Relaxed structures from a DFT study of these cases:
- a 2-atom Ru cluster on monolayer 1T-PtSe2
- a single Ru adatom on monolayer 1T-PtSe2
- a 3-atom Ru cluster on monolayer 1T-PtSe2
- a 4-atom Ru cluster on monolayer 1T-PtSe2
- a 5-atom Ru cluster on monolayer 1T-PtSe2
- a 6-atom Ru cluster on monolayer 1T-PtSe2

They can include metastable forms and reference structures, such as a clean host or a free molecule. Learned potentials proposed many of the starting structures, and made any amorphous part.

A slab (Pt16Ru3Se32, net moment 2 μB), relaxed in r2SCAN+rVV10:
51
Lattice="14.7368 0 0 7.3684 12.7624 0 0 0 21.2" pbc="T T F"
Se 16.723 5.206 1.721
Se 7.425 2.282 1.802
Se 5.603 5.293 1.846
Se 14.893 8.422 1.791
Se 18.455 8.505 1.816
Se 3.719 2.088 1.883
Se 11.075 2.185 1.949
Se 14.707 2.159 1.936
Se 7.423 8.543 1.947
Se 12.812 11.74 1.905
Se 16.57 11.657 1.894
Se 20.257 11.727 1.914
Se 9.336 5.394 2.003
Se 9.189 11.703 2.003
Se 12.899 5.477 2.164
Se 11.119 8.568 2.196
Pt 7.363 0.01 3.12
Pt 3.733 6.339 3.093
Pt 13.172 9.633 3.085
Pt 11.037 0.02 3.221
Pt 1.867 3.189 3.194
Pt 5.568 3.186 3.19
Pt 7.385 6.398 3.237
Pt 14.909 6.354 3.218
Pt 16.61 9.56 3.224
Pt 20.238 9.584 3.213
Pt 3.656 0.016 3.306
Pt 14.703 0.033 3.276
Pt 9.229 3.228 3.262
Pt 12.9 3.245 3.311
Pt 9.165 9.617 3.394
Pt 11.062 6.476 3.549
Se 5.57 1.048 4.54
Se 9.166 1.036 4.528
Se 3.717 4.255 4.49
Se 5.497 7.434 4.503
Se 1.798 1.134 4.604
Se 12.854 1.089 4.577
Se 7.366 4.269 4.555
Se 14.82 4.28 4.572
Se 7.248 10.674 4.613
Se 18.391 10.665 4.561
Se 11.041 4.219 4.701
Se 16.774 7.437 4.667
Se 9.087 7.489 4.708
Ru 14.801 10.856 4.734
Ru 14.48 8.261 4.863
Se 10.63 10.899 4.954
Se 12.344 7.418 5.502
Ru 12.609 9.825 5.64
Se 14.678 9.587 6.886

A slab (Pt16Ru3Se32, net moment 4 μB), relaxed in PBEsol:
51
Lattice="14.8016 0 0 7.4008 12.8186 0 0 0 21.2933" pbc="T T F"
Se 3.706 2.371 1.829
Se 14.813 2.118 2.049
Se 7.392 2.165 2.014
Se 5.565 5.431 1.955
Se 16.649 5.369 2.01
Se 14.853 8.546 2.029
Se 18.549 8.567 2.001
Se 12.932 11.748 1.998
Se 11.103 2.127 2.055
Se 9.263 5.342 2.056
Se 12.947 5.344 2.063
Se 11.04 8.522 2.094
Se 7.411 8.574 2.06
Se 9.263 11.659 2.115
Se 16.639 11.726 2.079
Se 20.358 11.755 2.075
Pt 3.717 0.177 3.094
Pt 9.243 3.199 3.336
Pt 12.961 3.194 3.346
Pt 16.675 3.249 3.294
Pt 5.548 3.289 3.256
Pt 7.4 6.42 3.32
Pt 14.821 6.414 3.341
Pt 18.51 6.439 3.287
Pt 12.922 9.629 3.283
Pt 14.775 12.816 3.31
Pt 11.087 6.383 3.388
Pt 5.556 9.62 3.351
Pt 16.678 9.6 3.357
Pt 7.411 12.798 3.374
Pt 18.497 12.812 3.358
Pt 9.247 9.564 3.48
Se 1.919 1.065 4.584
Se 5.502 1.104 4.569
Se 9.22 1.059 4.626
Se 12.953 1.067 4.647
Se 3.716 4.312 4.581
Se 7.384 4.282 4.613
Se 14.819 4.266 4.633
Se 5.546 7.473 4.617
Se 16.672 7.47 4.632
Se 11.101 4.23 4.654
Se 9.227 7.388 4.711
Se 12.978 7.411 4.694
Se 7.385 10.686 4.703
Se 14.735 10.657 4.705
Se 18.51 10.677 4.66
Se 11.065 10.355 5.045
Ru 11.179 12.56 5.708
Ru 13.014 9.484 6.044
Ru 13.178 11.771 6.542

A slab (Pt16Ru3Se32, net moment 2 μB), relaxed in rev-vdW-DF2:
51
Lattice="14.8747 0 0 7.4374 12.8819 0 0 0 21.3984" pbc="T T F"
Se 14.991 8.545 1.827
Se 3.684 2.228 1.916
Se 5.573 5.345 1.897
Se 16.732 5.384 1.91
Se 7.422 8.572 1.897
Se 18.618 8.601 1.889
Se 7.438 2.153 1.985
Se 11.167 2.182 1.976
Se 14.878 2.161 2.003
Se 9.344 5.415 2.002
Se 12.986 5.427 2.012
Se 16.742 11.827 1.953
Se 20.497 11.848 1.969
Se 12.979 11.809 2.118
Se 11.135 8.7 2.168
Se 9.37 11.832 2.155
Pt 3.733 6.454 3.214
Pt 16.774 9.649 3.241
Pt 5.584 9.662 3.239
Pt 7.475 0.013 3.337
Pt 11.173 0.02 3.28
Pt 9.303 3.248 3.299
Pt 5.567 3.255 3.28
Pt 13.013 3.261 3.314
Pt 16.736 3.26 3.289
Pt 7.434 6.451 3.254
Pt 14.905 6.463 3.274
Pt 13.13 9.611 3.317
Pt 14.869 0.049 3.37
Pt 3.771 0.127 3.399
Pt 11.146 6.493 3.394
Pt 9.232 9.7 3.423
Se 9.342 1.103 4.626
Se 12.987 1.118 4.64
Se 3.722 4.343 4.59
Se 7.43 4.32 4.615
Se 14.887 4.332 4.633
Se 5.574 7.521 4.561
Se 16.777 7.522 4.572
Se 18.614 10.736 4.586
Se 11.15 4.305 4.654
Se 9.223 7.52 4.679
Se 13.082 7.505 4.703
Se 14.966 10.733 4.666
Se 1.829 1.11 4.785
Se 5.705 1.113 4.758
Se 7.327 10.813 4.756
Ru 9.808 11.344 5.387
Ru 11.928 12.061 5.744
Ru 12.751 9.948 5.853
Se 10.597 9.563 6.697

A slab (Pt16Ru3Se32, net moment 4 μB), relaxed in PBEsol:
51
Lattice="14.8016 0 0 7.4008 12.8186 0 0 0 21.2933" pbc="T T F"
Se 13.031 5.387 1.809
Se 11.036 2.052 1.917
Se 9.145 5.327 1.917
Se 14.957 2.024 1.993
Se 3.704 2.108 2.027
Se 7.291 2.073 1.954
Se 11.082 8.736 1.993
Se 12.928 11.768 2.027
Se 16.694 5.313 2.062
Se 5.555 5.367 2.093
Se 14.798 8.596 2.062
Se 18.533 8.564 2.133
Se 16.676 11.742 2.093
Se 7.429 8.553 2.189
Se 9.215 11.73 2.153
Se 20.373 11.771 2.189
Pt 12.976 3.198 3.046
Pt 11.108 6.434 3.046
Pt 9.159 3.152 3.199
Pt 5.528 3.19 3.323
Pt 14.798 6.407 3.291
Pt 14.778 12.807 3.323
Pt 11.083 0.035 3.407
Pt 1.88 3.174 3.362
Pt 3.709 6.408 3.396
Pt 7.422 6.377 3.407
Pt 16.655 9.622 3.396
Pt 12.94 9.656 3.362
Pt 11.097 12.816 3.363
Pt 0.021 0.018 3.474
Pt 5.564 9.622 3.467
Pt 9.277 9.623 3.474
Se 11.039 4.237 4.327
Se 5.549 1.067 4.628
Se 9.197 1.104 4.616
Se 7.405 4.209 4.616
Se 14.737 4.261 4.588
Se 12.909 7.428 4.588
Se 1.893 1.082 4.712
Se 12.929 1.283 4.682
Se 3.71 4.261 4.672
Se 9.426 7.351 4.681
Se 5.569 7.453 4.723
Se 16.621 7.46 4.654
Se 11.135 10.712 4.712
Se 14.796 10.696 4.672
Se 18.49 10.711 4.723
Se 7.407 10.686 4.793
Ru 12.735 3.64 5.783
Ru 11.37 6.004 5.783
Ru 11.83 4.694 7.651

A slab (Pt16Ru3Se32, net moment 3.8 μB), relaxed in rev-vdW-DF2:
51
Lattice="14.8747 0 0 7.4374 12.8819 0 0 0 21.3984" pbc="T T F"
Se 13.086 5.408 1.824
Se 7.335 2.088 1.944
Se 11.093 2.072 1.916
Se 9.2 5.35 1.916
Se 15.024 2.046 1.976
Se 3.726 2.12 2.005
Se 16.771 5.341 2.047
Se 14.871 8.633 2.047
Se 11.143 8.768 1.976
Se 12.996 11.829 2.005
Se 5.578 5.392 2.072
Se 18.62 8.603 2.112
Se 9.267 11.791 2.117
Se 16.755 11.796 2.072
Se 7.462 8.593 2.159
Se 20.47 11.827 2.159
Pt 13.04 3.214 3.094
Pt 11.162 6.466 3.094
Pt 9.206 3.168 3.235
Pt 5.557 3.207 3.338
Pt 14.869 6.438 3.32
Pt 14.852 12.87 3.338
Pt 11.137 0.031 3.415
Pt 1.891 3.188 3.373
Pt 3.725 6.439 3.41
Pt 7.455 6.409 3.415
Pt 13.003 9.705 3.373
Pt 16.736 9.668 3.41
Pt 11.154 12.881 3.369
Pt 0.023 0.016 3.469
Pt 5.591 9.669 3.47
Pt 9.322 9.674 3.469
Se 11.093 4.257 4.409
Se 1.901 1.083 4.747
Se 5.575 1.072 4.67
Se 9.245 1.099 4.668
Se 12.999 1.266 4.733
Se 7.434 4.236 4.668
Se 3.727 4.28 4.716
Se 14.828 4.287 4.66
Se 9.456 7.404 4.733
Se 12.986 7.477 4.66
Se 16.707 7.499 4.706
Se 14.867 10.749 4.716
Se 11.184 10.766 4.747
Se 5.596 7.492 4.764
Se 7.444 10.739 4.822
Se 18.583 10.762 4.764
Ru 12.817 3.67 5.873
Ru 11.447 6.045 5.873
Ru 11.972 4.766 7.759

A slab (Pt16Ru4Se32, net moment 2 μB), relaxed in r2SCAN+rVV10:
52
Lattice="14.7368 0 0 7.3684 12.7624 0 0 0 21.2" pbc="T T F"
Se 12.747 11.608 1.843
Se 7.271 2.188 1.939
Se 11.075 2.157 1.897
Se 11.029 8.497 1.947
Se 20.478 11.52 1.863
Se 9.164 11.675 1.941
Se 16.614 11.656 1.884
Se 14.766 2.116 2.012
Se 12.928 5.336 1.997
Se 9.224 5.416 1.975
Se 14.773 8.492 2.004
Se 7.296 8.569 2.025
Se 3.708 2.149 2.076
Se 16.63 5.32 2.083
Se 18.452 8.505 2.119
Se 5.556 5.271 2.178
Pt 14.664 12.679 3.12
Pt 18.535 12.721 3.063
Pt 9.191 3.231 3.195
Pt 12.901 3.197 3.3
Pt 11.07 6.418 3.319
Pt 9.197 9.575 3.284
Pt 12.872 9.55 3.262
Pt 16.571 9.602 3.349
Pt 7.382 12.725 3.31
Pt 11.005 12.727 3.286
Pt 1.854 3.182 3.385
Pt 7.406 6.409 3.388
Pt 14.76 6.388 3.358
Pt 5.538 9.587 3.436
Pt 5.543 3.145 3.501
Pt 3.709 6.377 3.45
Se 8.773 1.212 4.547
Se 12.812 1.059 4.612
Se 11.04 10.607 4.596
Se 14.691 10.66 4.563
Se 5.557 0.893 4.663
Se 1.833 1.032 4.673
Se 14.731 4.25 4.676
Se 11.133 4.292 4.657
Se 9.248 7.484 4.656
Se 12.913 7.467 4.658
Se 16.573 7.477 4.716
Se 7.411 10.646 4.689
Se 18.366 10.835 4.679
Se 3.678 4.229 4.78
Se 5.559 7.446 4.774
Se 7.562 4.248 4.898
Ru 10.596 0.526 5.704
Ru 7.215 2.049 6.071
Ru 9.551 3.097 6.057
Ru 9.049 1.193 7.405

A slab (Pt16Ru4Se32, net moment 4 μB), relaxed in r2SCAN+rVV10:
52
Lattice="14.7368 0 0 7.3684 12.7624 0 0 0 21.2" pbc="T T F"
Se 7.37 2.288 1.915
Se 5.525 5.388 1.918
Se 10.934 8.431 1.928
Se 7.286 8.477 1.928
Se 12.852 11.725 1.92
Se 3.704 2.145 2.019
Se 11.043 2.125 2.047
Se 14.739 2.122 2.045
Se 9.224 5.307 2.025
Se 12.892 5.327 2.046
Se 16.571 5.306 2.008
Se 14.802 8.498 1.984
Se 18.432 8.522 1.973
Se 16.622 11.648 1.986
Se 9.201 11.672 2.03
Se 20.279 11.709 2.018
Pt 7.357 0.05 3.142
Pt 12.859 9.565 3.151
Pt 5.531 3.273 3.292
Pt 3.692 6.392 3.286
Pt 7.353 6.39 3.292
Pt 9.14 9.521 3.29
Pt 20.26 9.571 3.316
Pt 1.854 3.194 3.35
Pt 9.198 3.21 3.365
Pt 12.894 3.191 3.367
Pt 11.03 6.381 3.365
Pt 14.758 6.385 3.351
Pt 16.609 9.555 3.365
Pt 18.429 12.744 3.353
Pt 7.375 12.755 3.365
Pt 11.067 12.752 3.354
Se 3.696 4.287 4.649
Se 5.52 7.443 4.625
Se 9.173 1.017 4.662
Se 1.868 1.058 4.689
Se 5.629 1.127 4.67
Se 12.897 1.061 4.688
Se 7.354 4.292 4.661
Se 11.055 4.252 4.71
Se 14.747 4.253 4.684
Se 9.168 7.434 4.659
Se 16.602 7.425 4.679
Se 12.913 7.479 4.681
Se 11.062 10.505 4.662
Se 7.36 10.611 4.664
Se 18.441 10.631 4.687
Se 14.794 10.566 4.763
Ru 12.999 9.662 5.941
Ru 14.687 12.596 5.914
Ru 12.2 12.077 6.175
Ru 13.716 11.217 7.676

A slab (Pt16Ru4Se32, net moment 2 μB), relaxed in r2SCAN+rVV10:
52
Lattice="14.7368 0 0 7.3684 12.7624 0 0 0 21.2" pbc="T T F"
Se 11.075 2.155 1.911
Se 11.034 8.502 1.944
Se 12.757 11.618 1.852
Se 20.458 11.553 1.856
Se 9.165 11.68 1.941
Se 16.615 11.662 1.886
Se 14.752 2.124 2.023
Se 7.288 2.192 1.953
Se 12.925 5.325 2.004
Se 9.21 5.412 1.982
Se 14.771 8.49 1.999
Se 7.318 8.556 2.004
Se 3.7 2.147 2.072
Se 16.624 5.316 2.082
Se 18.451 8.496 2.098
Se 5.552 5.276 2.174
Pt 14.677 12.682 3.13
Pt 18.529 12.713 3.081
Pt 9.202 3.231 3.216
Pt 12.899 3.191 3.322
Pt 11.065 6.418 3.314
Pt 9.201 9.573 3.281
Pt 12.875 9.553 3.261
Pt 16.576 9.599 3.337
Pt 7.377 12.726 3.311
Pt 11.01 12.731 3.294
Pt 1.85 3.181 3.389
Pt 3.703 6.377 3.447
Pt 7.393 6.407 3.4
Pt 14.755 6.386 3.357
Pt 5.547 9.586 3.399
Pt 5.547 3.15 3.497
Se 12.814 1.054 4.641
Se 8.799 1.21 4.561
Se 11.109 4.282 4.649
Se 11.043 10.607 4.599
Se 14.699 10.655 4.563
Se 5.569 0.899 4.663
Se 1.832 1.03 4.675
Se 14.732 4.254 4.686
Se 9.247 7.487 4.656
Se 12.906 7.467 4.653
Se 16.567 7.481 4.709
Se 7.407 10.64 4.67
Se 18.378 10.81 4.672
Se 3.678 4.228 4.773
Se 5.55 7.462 4.759
Se 7.561 4.248 4.882
Ru 10.616 0.501 5.72
Ru 7.237 2.063 6.072
Ru 9.598 3.044 6.146
Ru 9.03 1.127 7.413

A slab (Pt16Ru4Se32, net moment 4 μB), relaxed in r2SCAN+rVV10:
52
Lattice="14.7368 0 0 7.3684 12.7624 0 0 0 21.2" pbc="T T F"
Se 20.504 11.575 1.809
Se 11.079 2.137 1.941
Se 7.315 2.179 1.86
Se 16.587 11.66 1.926
Se 3.662 2.109 2.036
Se 5.508 5.34 1.995
Se 9.249 5.441 1.95
Se 7.396 8.502 1.964
Se 11.041 8.457 2.018
Se 18.414 8.514 2.025
Se 12.797 11.606 1.979
Se 9.242 11.693 2.006
Se 14.73 2.127 2.053
Se 12.88 5.323 2.105
Se 16.556 5.321 2.065
Se 14.72 8.515 2.103
Pt 18.559 12.679 3.092
Pt 9.19 3.25 3.175
Pt 14.702 12.744 3.171
Pt 5.518 3.206 3.301
Pt 7.373 6.405 3.309
Pt 5.582 9.562 3.297
Pt 9.223 9.562 3.321
Pt 7.405 12.725 3.327
Pt 12.876 3.167 3.378
Pt 16.57 3.183 3.378
Pt 11.045 6.399 3.409
Pt 14.73 6.381 3.419
Pt 18.419 6.392 3.355
Pt 12.863 9.549 3.4
Pt 16.593 9.592 3.364
Pt 11.046 12.744 3.37
Se 8.943 1.246 4.529
Se 12.838 0.986 4.627
Se 7.37 4.253 4.612
Se 7.394 10.614 4.643
Se 18.473 10.7 4.613
Se 1.84 1.054 4.705
Se 5.611 1.098 4.657
Se 10.96 4.135 4.721
Se 14.723 4.23 4.721
Se 3.698 4.255 4.674
Se 5.537 7.453 4.662
Se 9.182 7.461 4.68
Se 16.596 7.463 4.711
Se 11.028 10.623 4.7
Se 14.81 10.772 4.714
Se 12.888 7.442 4.759
Ru 10.611 0.205 5.738
Ru 7.709 1.54 6.502
Ru 9.926 2.451 6.518
Ru 15.869 12.114 6.522

A slab (Pt16Ru4Se32, net moment 4 μB), relaxed in r2SCAN+rVV10:
52
Lattice="14.7368 0 0 7.3684 12.7624 0 0 0 21.2" pbc="T T F"
Se 14.738 1.985 1.746
Se 12.773 5.389 1.746
Se 16.701 5.388 1.745
Se 3.899 2.001 1.927
Se 10.841 2.005 1.928
Se 14.735 8.757 1.926
Se 7.369 2.122 2.067
Se 5.548 5.298 2.095
Se 9.189 5.299 2.095
Se 7.368 8.508 2.121
Se 11.057 8.537 2.096
Se 18.415 8.537 2.095
Se 9.238 11.688 2.096
Se 12.9 11.702 2.066
Se 16.575 11.702 2.067
Se 20.237 11.69 2.095
Pt 1.917 3.149 2.966
Pt 12.823 3.149 2.966
Pt 14.738 6.466 2.966
Pt 14.737 0.032 3.349
Pt 11.08 6.365 3.349
Pt 18.393 6.365 3.348
Pt 7.368 0 3.39
Pt 5.548 3.158 3.406
Pt 9.189 3.159 3.405
Pt 7.368 6.372 3.436
Pt 9.217 9.576 3.438
Pt 12.91 9.607 3.406
Pt 16.561 9.606 3.405
Pt 20.255 9.576 3.436
Pt 11.09 12.759 3.406
Pt 18.383 12.76 3.405
Se 14.738 4.254 4.068
Se 1.823 1.21 4.636
Se 12.914 1.211 4.636
Se 3.547 4.197 4.635
Se 11.19 4.197 4.636
Se 13.011 7.355 4.636
Se 16.461 7.355 4.634
Se 5.544 1.052 4.742
Se 9.193 1.053 4.741
Se 5.484 7.421 4.74
Se 9.251 7.42 4.741
Se 7.367 10.683 4.741
Se 14.736 10.656 4.742
Se 7.368 4.249 4.771
Se 11.056 10.637 4.773
Se 18.416 10.638 4.77
Ru 13.328 3.441 5.747
Ru 16.141 3.438 5.746
Ru 14.731 5.878 5.746
Ru 14.734 4.253 7.506

A slab (Pt16Ru4Se32, net moment 2 μB), relaxed in r2SCAN+rVV10:
52
Lattice="14.7368 0 0 7.3684 12.7624 0 0 0 21.2" pbc="T T F"
Se 14.737 8.351 1.71
Se 12.758 11.778 1.71
Se 16.714 11.777 1.714
Se 7.371 2.378 1.929
Se 10.834 8.382 1.93
Se 18.64 8.384 1.929
Se 14.735 2.126 2.134
Se 3.683 2.152 2.102
Se 11.055 2.153 2.104
Se 5.523 5.316 2.096
Se 9.214 5.315 2.097
Se 12.873 5.302 2.104
Se 16.6 5.304 2.102
Se 7.368 8.512 2.096
Se 9.186 11.688 2.104
Se 20.287 11.689 2.104
Pt 7.367 0.08 2.929
Pt 12.825 9.531 2.926
Pt 16.647 9.531 2.929
Pt 14.737 6.42 3.347
Pt 11.086 12.743 3.347
Pt 18.388 12.743 3.347
Pt 1.848 3.194 3.448
Pt 5.543 3.212 3.417
Pt 9.195 3.212 3.42
Pt 3.711 6.385 3.418
Pt 7.369 6.381 3.404
Pt 11.025 6.384 3.42
Pt 5.538 9.547 3.42
Pt 9.199 9.547 3.419
Pt 12.889 3.194 3.452
Pt 7.369 12.756 3.453
Se 14.736 10.635 3.99
Se 5.657 0.946 4.619
Se 9.079 0.945 4.62
Se 12.931 7.619 4.618
Se 16.543 7.617 4.619
Se 11.221 10.58 4.618
Se 18.253 10.58 4.62
Se 7.368 4.268 4.75
Se 5.538 7.438 4.749
Se 1.89 1.038 4.754
Se 12.847 1.036 4.756
Se 3.686 4.255 4.782
Se 11.051 4.256 4.785
Se 14.739 4.308 4.754
Se 9.198 7.438 4.75
Se 7.369 10.633 4.785
Ru 13.404 9.866 5.768
Ru 16.063 9.867 5.774
Ru 14.735 12.168 5.774
Ru 14.734 10.634 7.622

A slab (Pt16Ru4Se32, net moment 2 μB), relaxed in r2SCAN+rVV10:
52
Lattice="14.7368 0 0 7.3684 12.7624 0 0 0 21.2" pbc="T T F"
Se 8.748 11.432 1.455
Se 16.575 5.431 1.843
Se 7.275 8.389 1.827
Se 14.833 8.448 1.843
Se 20.114 11.678 1.827
Se 18.425 8.511 1.885
Se 14.809 2.115 1.97
Se 3.725 2.171 2.025
Se 11.051 2.153 2.01
Se 5.553 5.285 1.974
Se 9.232 5.303 2.01
Se 12.898 5.319 1.964
Se 11.079 8.577 1.97
Se 12.953 11.713 2.025
Se 16.564 11.738 1.974
Se 7.368 2.127 2.165
Pt 10.612 12.508 2.368
Pt 9.091 9.57 3.094
Pt 22.044 12.659 3.094
Pt 16.615 3.281 3.224
Pt 3.688 6.389 3.23
Pt 12.991 9.558 3.224
Pt 16.588 9.572 3.23
Pt 20.24 9.558 3.158
Pt 11.056 0.011 3.297
Pt 12.94 3.189 3.288
Pt 7.38 6.379 3.297
Pt 11.075 6.421 3.287
Pt 14.751 6.389 3.257
Pt 7.424 0.001 3.449
Pt 5.555 3.238 3.449
Pt 9.252 3.214 3.394
Ru 3.495 1.518 4.449
Ru 12.273 11.839 4.449
Se 12.991 1.031 4.572
Se 11.127 4.297 4.637
Se 14.781 4.261 4.593
Se 5.526 7.477 4.569
Se 9.231 7.544 4.572
Se 12.923 7.479 4.593
Se 16.598 7.456 4.56
Se 18.449 10.619 4.569
Se 7.447 10.681 4.632
Se 9.31 1.088 4.74
Se 3.656 4.279 4.69
Se 7.44 4.328 4.74
Se 14.744 10.599 4.69
Ru 9.605 11.927 4.733
Se 5.707 1.168 5.33
Se 1.756 1.134 6.015
Se 11.07 10.526 6.016
Ru 3.821 0.079 6.646

A slab (Pt16Ru4Se32, net moment 2.1 μB), relaxed in PBEsol:
52
Lattice="14.8016 0 0 7.4008 12.8186 0 0 0 21.2933" pbc="T T F"
Se 7.313 2.191 1.821
Se 11.168 2.135 1.941
Se 20.565 11.645 1.89
Se 16.686 11.689 1.919
Se 5.531 5.367 2.032
Se 9.298 5.525 1.97
Se 7.432 8.563 2.018
Se 12.798 11.641 2.031
Se 3.667 2.106 2.106
Se 14.799 2.129 2.128
Se 16.625 5.337 2.13
Se 11.11 8.53 2.097
Se 18.51 8.542 2.069
Se 9.272 11.741 2.072
Se 12.935 5.338 2.181
Se 14.779 8.542 2.167
Pt 9.238 3.276 3.072
Pt 18.641 12.736 3.106
Pt 14.766 12.784 3.089
Pt 5.55 3.218 3.295
Pt 7.404 6.44 3.316
Pt 5.604 9.604 3.329
Pt 12.931 3.172 3.412
Pt 16.642 3.196 3.422
Pt 3.703 6.415 3.375
Pt 11.094 6.43 3.446
Pt 9.265 9.608 3.363
Pt 16.669 9.632 3.369
Pt 7.433 12.781 3.377
Pt 11.084 12.801 3.423
Pt 14.795 6.404 3.459
Pt 12.923 9.596 3.458
Se 8.985 1.286 4.421
Se 7.438 4.253 4.542
Se 12.868 0.987 4.637
Se 5.711 1.101 4.613
Se 14.883 10.845 4.646
Se 18.531 10.751 4.599
Se 1.844 1.06 4.724
Se 10.967 4.107 4.676
Se 14.78 4.247 4.736
Se 3.732 4.269 4.665
Se 5.564 7.481 4.654
Se 9.216 7.49 4.677
Se 16.674 7.499 4.702
Se 7.42 10.656 4.658
Se 11.071 10.67 4.725
Se 12.947 7.467 4.777
Ru 10.58 0.185 5.705
Ru 7.653 1.518 6.346
Ru 9.911 2.461 6.275
Ru 15.838 12.208 6.407

A slab (Pt16Ru4Se32, net moment 2.3 μB), relaxed in rev-vdW-DF2:
52
Lattice="14.8747 0 0 7.4374 12.8819 0 0 0 21.3984" pbc="T T F"
Se 7.363 2.2 1.84
Se 9.347 5.533 1.947
Se 20.659 11.71 1.865
Se 16.771 11.767 1.948
Se 11.209 2.131 1.971
Se 5.552 5.388 2.01
Se 7.469 8.604 1.979
Se 18.593 8.584 2.045
Se 12.882 11.701 2.009
Se 9.319 11.799 2.035
Se 3.689 2.124 2.079
Se 14.866 2.147 2.105
Se 16.711 5.362 2.106
Se 11.166 8.57 2.061
Se 14.855 8.587 2.141
Se 12.998 5.356 2.158
Pt 9.281 3.296 3.133
Pt 14.838 12.853 3.15
Pt 18.738 12.791 3.17
Pt 5.574 3.237 3.319
Pt 7.44 6.473 3.313
Pt 5.633 9.651 3.324
Pt 12.995 3.187 3.438
Pt 16.723 3.211 3.429
Pt 18.594 6.449 3.388
Pt 11.149 6.461 3.447
Pt 9.312 9.655 3.357
Pt 16.751 9.676 3.39
Pt 7.472 12.844 3.373
Pt 11.142 12.863 3.416
Pt 14.868 6.434 3.46
Pt 12.988 9.641 3.46
Se 9.008 1.312 4.528
Se 7.456 4.303 4.597
Se 12.967 0.993 4.704
Se 5.705 1.107 4.676
Se 3.743 4.292 4.709
Se 5.597 7.521 4.685
Se 9.262 7.529 4.704
Se 16.751 7.53 4.746
Se 7.459 10.708 4.682
Se 18.636 10.767 4.669
Se 14.955 10.885 4.715
Se 1.857 1.06 4.754
Se 11.03 4.139 4.751
Se 14.858 4.273 4.778
Se 13.01 7.503 4.809
Se 11.126 10.723 4.75
Ru 10.635 0.178 5.78
Ru 9.979 2.447 6.418
Ru 7.715 1.507 6.512
Ru 15.944 12.239 6.515

A slab (Pt16Ru4Se32, net moment 3.5 μB), relaxed in PBEsol:
52
Lattice="14.8016 0 0 7.4008 12.8186 0 0 0 21.2933" pbc="T T F"
Se 14.802 1.953 1.727
Se 12.793 5.433 1.727
Se 16.811 5.433 1.727
Se 3.95 1.992 1.968
Se 10.851 1.992 1.968
Se 14.802 8.834 1.968
Se 7.401 2.128 2.138
Se 12.959 11.755 2.138
Se 16.645 11.755 2.138
Se 5.579 5.318 2.162
Se 9.223 5.318 2.161
Se 7.401 8.546 2.197
Se 11.107 8.582 2.161
Se 18.496 8.582 2.161
Se 9.286 11.738 2.161
Se 20.318 11.738 2.161
Pt 1.941 3.152 2.888
Pt 12.861 3.152 2.888
Pt 14.802 6.514 2.888
Pt 3.741 0 3.448
Pt 7.401 0 3.431
Pt 11.061 0 3.448
Pt 14.802 0.041 3.364
Pt 5.571 3.17 3.448
Pt 9.231 3.17 3.448
Pt 11.136 6.389 3.363
Pt 18.467 6.389 3.364
Pt 12.972 9.649 3.448
Pt 16.631 9.649 3.448
Pt 7.401 6.4 3.48
Pt 9.259 9.619 3.479
Pt 20.344 9.619 3.48
Se 14.802 4.273 3.907
Se 1.819 1.256 4.597
Se 12.983 1.256 4.597
Se 3.522 4.206 4.597
Se 11.28 4.206 4.597
Se 13.099 7.356 4.597
Se 16.505 7.356 4.597
Se 5.499 7.448 4.745
Se 9.303 7.448 4.745
Se 7.401 10.742 4.745
Se 5.571 1.056 4.757
Se 9.23 1.056 4.757
Se 7.401 4.267 4.786
Se 11.107 10.685 4.786
Se 14.802 10.706 4.757
Se 18.497 10.685 4.786
Ru 13.419 3.475 5.635
Ru 16.184 3.475 5.635
Ru 14.801 5.869 5.635
Ru 14.801 4.273 7.41

A slab (Pt16Ru4Se32, net moment 3.5 μB), relaxed in rev-vdW-DF2:
52
Lattice="14.8747 0 0 7.4374 12.8819 0 0 0 21.3984" pbc="T T F"
Se 14.874 1.98 1.741
Se 12.871 5.45 1.741
Se 16.878 5.451 1.741
Se 14.875 8.864 1.949
Se 3.958 2.009 1.95
Se 10.917 2.009 1.95
Se 7.437 2.138 2.105
Se 5.604 5.347 2.138
Se 9.271 5.347 2.138
Se 11.161 8.62 2.138
Se 18.589 8.62 2.138
Se 9.327 11.796 2.138
Se 13.023 11.813 2.105
Se 16.727 11.813 2.105
Se 20.422 11.796 2.138
Se 7.437 8.588 2.171
Pt 1.951 3.167 2.945
Pt 12.923 3.167 2.946
Pt 14.875 6.547 2.945
Pt 7.437 0 3.431
Pt 14.875 0.039 3.381
Pt 5.6 3.185 3.45
Pt 9.274 3.185 3.449
Pt 11.19 6.422 3.381
Pt 18.56 6.421 3.381
Pt 13.035 9.698 3.449
Pt 16.715 9.698 3.449
Pt 11.198 12.88 3.449
Pt 18.552 12.88 3.449
Pt 7.437 6.432 3.486
Pt 9.305 9.666 3.486
Pt 20.445 9.666 3.486
Se 14.875 4.294 3.993
Se 1.832 1.242 4.666
Se 13.042 1.241 4.666
Se 3.559 4.233 4.666
Se 11.315 4.233 4.666
Se 13.148 7.407 4.665
Se 16.602 7.407 4.665
Se 5.599 1.061 4.788
Se 9.276 1.061 4.788
Se 7.437 4.287 4.82
Se 5.53 7.487 4.786
Se 9.345 7.487 4.786
Se 11.163 10.738 4.82
Se 18.587 10.738 4.82
Se 7.437 10.791 4.786
Se 14.875 10.759 4.788
Ru 13.481 3.49 5.732
Ru 16.268 3.489 5.732
Ru 14.875 5.903 5.732
Ru 14.874 4.294 7.516
